Relaxed structures: Fm-3m TaN(100) on Cmcm YSi(001)

7 cells of TaN(100) on 3 of YSi(001), with [001] along [100]; the film is strained by +2.8% and −2.6% in the plane and +0.3% along its normal. The learned potential PET-MAD placed the film on the substrate, for up to three pairs of terminations. DFT then relaxed up to 6 Å on each side of the interface, with the rest of the substrate held and the rest of the film rigid, and the same atoms of each slab alone.

The interface (42 N, 18 Si, 42 Ta and 18 Y atoms), relaxed in r2SCAN+rVV10:
120
Lattice="4.2762 0 0 -2.1381 15.7884 0 0 0 38.4" pbc="T T F"
Si 2.135 0.631 7.544
Si -0.003 5.894 7.544
Si 2.135 11.157 7.544
Y 2.137 3.858 7.569
Y -0.001 9.121 7.569
Y 2.137 14.383 7.569
Y 0.001 1.488 9.466
Si 0.001 4.475 9.476
Y 2.139 6.751 9.466
Si 2.139 9.738 9.476
Y 0.001 12.013 9.466
Si 0.001 15 9.476
Si 2.138 0.765 11.417
Y 2.138 3.77 11.399
Si 0 6.028 11.417
Y 0 9.033 11.399
Si 2.138 11.291 11.417
Y 2.138 14.296 11.399
Y 0.01 1.447 13.317
Si -0.006 4.427 13.321
Y -0.02 11.979 13.321
Si 0.013 14.947 13.315
Y 2.151 6.718 13.36
Si 2.124 9.687 13.355
Y 2.115 3.703 15.248
Si 2.071 11.303 15.24
Y 2.17 14.276 15.241
Si 2.172 0.721 15.263
Si 0.074 5.974 15.326
Y -0.04 9.024 15.361
Si -0.1 4.34 17.148
Y 2.342 6.699 17.24
Si 1.921 9.958 17.235
Y -0.269 12.057 17.232
Si 0.175 15.032 17.201
Y 0.138 1.347 17.25
N 1.189 5.228 19.52
N 3.052 7.259 19.539
N 0.87 0.701 19.586
N 3.153 2.688 19.551
N -0.908 11.857 19.587
N 1.112 13.851 19.645
Ta 3.016 0.336 19.701
Ta 1.028 3.075 19.687
Ta 3.295 4.97 19.681
N 1.029 9.355 19.67
Ta -1.088 9.534 19.692
Ta 1.244 11.483 19.739
Ta -1.065 14.185 19.677
Ta 0.858 7.293 19.807
Ta 0.978 0.34 21.723
Ta 3.156 2.834 21.723
Ta 0.989 4.961 21.732
Ta -1.023 11.592 21.744
Ta 3.2 7.098 21.757
Ta 1.056 9.621 21.822
Ta 1.07 14.175 21.758
N 3.126 0.663 21.943
N 1.01 2.667 21.887
N -1.083 9.34 21.934
N -1.063 13.855 21.891
N 3.109 4.985 22.041
N 1.085 7.29 21.958
N 1.103 11.912 21.955
N 3.208 7.328 23.945
N 1.031 0.491 23.951
N 3.164 2.906 23.963
N 1.037 5.038 23.966
N 1.071 9.64 24.001
N -1.077 11.775 23.954
N 1.044 14.188 23.985
Ta 3.168 0.69 24.176
Ta 1.029 2.776 24.178
Ta 3.182 5.151 24.21
Ta 1.067 7.385 24.209
Ta -1.067 9.561 24.18
Ta 1.059 11.943 24.182
Ta -1.094 14.028 24.154
Ta 1.038 0.215 26.174
Ta 3.176 2.47 26.174
Ta 1.038 4.726 26.174
Ta 3.176 6.981 26.174
Ta 1.038 9.237 26.174
Ta -1.1 11.492 26.174
Ta 1.038 13.748 26.174
N 3.176 0.194 26.365
N 1.038 2.449 26.365
N 3.176 4.705 26.365
N 1.038 6.96 26.365
N -1.1 9.216 26.365
N 1.038 11.471 26.365
N -1.1 13.727 26.365
N 1.044 0.333 28.379
N 3.183 2.588 28.379
N 1.044 4.844 28.379
N 3.183 7.099 28.379
N 1.044 9.354 28.379
N -1.094 11.61 28.379
N 1.044 13.866 28.379
Ta 3.184 0.33 28.622
Ta 1.046 2.585 28.622
Ta 3.184 4.84 28.622
Ta 1.046 7.096 28.622
Ta -1.093 9.351 28.622
Ta 1.046 11.607 28.622
Ta -1.092 13.862 28.622
Ta 1.042 0.165 30.543
Ta 3.18 2.421 30.543
Ta 1.042 4.676 30.543
Ta 3.18 6.931 30.543
Ta 1.042 9.187 30.543
Ta -1.097 11.443 30.543
Ta 1.042 13.698 30.543
N 3.181 0.169 30.902
N 1.043 2.425 30.902
N 3.181 4.68 30.902
N 1.043 6.936 30.902
N -1.095 9.191 30.902
N 1.043 11.447 30.902
N -1.095 13.702 30.902

The strained slab of Fm-3m TaN(100) alone (42 N and 42 Ta atoms), relaxed in r2SCAN+rVV10:
84
Lattice="4.2762 0 0 -2.1381 15.7884 0 0 0 25.6" pbc="T T F"
N 3.218 7.357 6.871
N 1.078 5.156 7.042
N 1.08 9.56 7.025
N 1.079 0.637 7.227
N 3.218 2.826 7.225
N -1.06 11.844 7.214
N 1.079 14.015 7.168
Ta 1.08 7.369 7.435
Ta -1.059 9.418 7.442
Ta 3.216 0.438 7.502
Ta 1.079 3.023 7.494
Ta 3.218 5.303 7.459
Ta 1.079 11.696 7.485
Ta -1.059 14.169 7.499
Ta 3.215 7.335 9.33
Ta 3.212 2.904 9.438
Ta 1.082 4.929 9.387
Ta 1.077 9.726 9.38
Ta -1.06 11.691 9.432
Ta 1.078 0.375 9.474
N 1.077 7.356 9.537
Ta 1.076 14.239 9.469
N 3.216 0.738 9.614
N 1.075 2.674 9.594
N 3.221 5.149 9.607
N -1.062 9.498 9.593
N 1.079 11.996 9.599
N -1.063 13.906 9.589
N 3.214 7.412 11.534
N 3.22 2.979 11.63
N 1.08 5.112 11.605
N 1.082 9.688 11.589
N -1.062 11.863 11.622
N 1.082 14.238 11.648
N 1.076 0.593 11.651
Ta 3.214 0.741 11.844
Ta -1.056 14.116 11.831
Ta 1.083 2.86 11.86
Ta 3.219 5.249 11.87
Ta 1.077 7.439 11.874
Ta -1.055 9.637 11.863
Ta 1.077 11.972 11.853
Ta 1.074 0.272 13.831
Ta 3.212 2.527 13.831
Ta 1.074 4.783 13.831
Ta 3.212 7.038 13.831
Ta 1.074 9.294 13.831
Ta -1.064 11.549 13.831
Ta 1.074 13.805 13.831
N 3.212 0.251 14.022
N 1.073 2.506 14.022
N 3.212 4.762 14.022
N 1.073 7.017 14.022
N -1.065 9.273 14.022
N 1.073 11.528 14.022
N -1.065 13.784 14.022
N 1.08 0.39 16.035
N 3.218 2.645 16.035
N 1.08 4.901 16.035
N 3.218 7.156 16.035
N 1.08 9.412 16.035
N -1.058 11.667 16.035
N 1.08 13.922 16.035
Ta 3.22 0.387 16.279
Ta 1.081 2.642 16.279
Ta 3.22 4.897 16.279
Ta 1.081 7.153 16.279
Ta -1.057 9.408 16.279
Ta 1.081 11.664 16.279
Ta -1.057 13.919 16.279
Ta 1.077 0.222 18.199
Ta 3.216 2.478 18.199
Ta 1.077 4.733 18.199
Ta 3.216 6.989 18.199
Ta 1.077 9.244 18.199
Ta -1.061 11.499 18.199
Ta 1.077 13.755 18.199
N 3.217 0.226 18.559
N 1.079 2.482 18.559
N 3.217 4.737 18.559
N 1.079 6.993 18.559
N -1.059 9.248 18.559
N 1.079 11.504 18.559
N -1.059 13.759 18.559
